Relaxed point defects in Li3BSiO5 (Pna21)

Each is one defect in a periodic cell, named by the atoms that it adds and removes. Nearby atoms may have rearranged, and its site needn't be the most stable one. Unless it was free, the lattice is the bulk crystal's, which may come from another functional.

One Si vacancy (B16Li48O80Si15), relaxed in r2SCAN:
159
Lattice="-9.7113 0 0 4.8557 0 9.0308 9.7113 15.5746 0" pbc="T T T"
Li -3.855 6.171 0.026
O -3.865 2.976 1.425
O 0.99 2.966 1.419
O 3.425 4.844 1.404
O -1.433 4.851 1.411
O 1.133 9.718 1.433
O 5.889 9.717 1.619
O 3.491 13.625 1.552
O 8.325 13.626 1.558
O -3.859 0.234 1.823
O 1.004 0.222 1.814
O -1.411 7.574 1.837
O 3.349 7.564 1.795
Li -0.94 9.42 1.809
O 0.433 12.033 1.757
O -6.495 1.684 1.884
O -1.64 1.684 1.891
O 0.812 6.124 1.929
O 2.866 11.3 1.883
O 7.747 11.269 1.864
O 5.309 12.054 1.87
O -4.105 6.152 1.988
Li 1.515 7.874 2.09
B 1.411 10.977 2.121
Si -3.206 1.641 2.19
Si 1.65 1.63 2.184
Li -5.58 3.226 2.188
Li -0.727 3.218 2.188
Li -3.163 4.603 2.203
Li 1.722 4.565 2.174
Si -0.762 6.162 2.191
Si 4.021 6.186 2.221
Li -3.249 7.833 2.163
Li 3.803 9.367 2.193
B 8.722 12.354 2.208
Li 1.385 13.947 2.173
Li 6.252 13.959 2.178
Li 4.016 15.563 2.156
Li 8.878 15.568 2.161
B 6.284 10.983 2.261
B 3.867 12.368 2.25
O 1.295 10.668 3.593
O 6.298 10.756 3.726
O 3.847 12.594 3.709
O 8.749 12.58 3.674
O -3.517 1.933 3.805
O 1.327 1.907 3.801
O -1.066 5.835 3.798
O 3.686 5.838 3.801
O 0.641 8.397 3.835
O 0.148 9.714 3.784
O -0.485 3.499 4.1
O 4.385 3.522 4.094
O 1.938 4.227 4.084
O -2.896 4.266 4.087
O 6.392 8.101 4.099
O 4.011 9.452 4.134
O 6.514 13.887 4.138
O 3.833 15.333 4.067
O 8.728 15.323 4.077
O 1.619 13.85 4.158
Li -6.24 1.612 4.423
Li -1.388 1.596 4.419
Li 1.035 5.979 4.394
Li 5.81 6.258 4.351
Li -1.459 7.688 4.379
Li 8.069 10.965 4.43
Si 8.08 13.914 4.445
Li 5.679 15.566 4.421
Li 10.55 15.559 4.435
B -3.885 3.21 4.479
B 0.961 3.175 4.481
B -1.469 4.565 4.479
B 3.386 4.577 4.476
Si 5.576 9.427 4.462
Li 3.058 10.974 4.503
Li 0.715 12.3 4.532
Li 5.573 12.373 4.463
Si 3.186 13.931 4.463
Li 2.413 8.603 4.871
O 0.978 2.949 5.943
O -3.864 2.973 5.94
O -1.45 4.834 5.937
O 3.39 4.824 5.937
O 5.848 9.742 6.072
O 8.401 13.602 6.052
O 3.509 13.659 6.074
O -3.864 0.235 6.338
O 0.797 6.125 6.321
O 5.597 6.169 6.312
O -1.387 7.589 6.295
O 1.273 9.608 6.279
O 7.764 11.256 6.302
O 1.01 0.217 6.353
O -1.636 1.665 6.39
O 3.22 1.679 6.392
O 3.314 7.581 6.356
O 2.957 11.316 6.399
O 10.176 11.962 6.387
O 5.362 12.107 6.359
Li 6.483 7.826 6.592
Si -3.201 1.639 6.698
Si 1.658 1.628 6.707
Li -0.737 3.208 6.703
Li 4.129 3.22 6.699
Li -3.187 4.631 6.674
Li 1.689 4.582 6.716
Si -0.762 6.168 6.672
Si 4.036 6.194 6.652
Li 9.022 9.371 6.687
B 6.312 11.001 6.704
B 8.764 12.309 6.733
B 3.899 12.383 6.749
Li 11.087 13.913 6.699
Li 6.259 13.959 6.677
Li 4.018 15.567 6.698
Li 8.886 15.552 6.681
Li 3.691 9.431 6.781
B 1.495 10.861 6.814
Li 1.525 7.811 6.874
O 6.31 10.762 8.16
O 3.891 12.645 8.211
O 8.701 12.58 8.201
O -3.496 1.946 8.314
O 1.362 1.946 8.322
O -1.05 5.87 8.292
O 3.8 5.864 8.292
O 11.194 10.788 8.33
O 6.281 7.999 8.515
O -0.463 3.528 8.6
O 4.389 3.527 8.604
O 1.958 4.294 8.612
O 6.815 4.293 8.595
O 6.496 13.913 8.647
O 8.723 15.329 8.601
O 13.555 15.362 8.626
O 1.429 7.991 8.748
O 4.067 9.462 8.707
O 8.951 9.463 8.66
O 11.342 13.897 8.657
Li -4.025 0.011 8.933
Li 0.838 0.006 8.936
Li -1.388 1.609 8.942
Li 5.889 6.172 8.922
Li 3.267 7.74 8.922
Li 8.117 7.794 8.915
Si 5.658 9.416 8.87
Li 5.593 12.378 8.909
Li 3.461 1.631 8.954
B 0.98 3.218 8.994
B 5.837 3.217 8.986
B -1.442 4.599 8.98
B 3.414 4.601 8.977
Si 10.506 9.436 9.018
Li 3.183 11.048 8.97
Li 8.011 10.971 8.974
Li 10.422 12.368 8.985
Si 8.058 13.924 8.958
Si 12.904 13.949 8.97
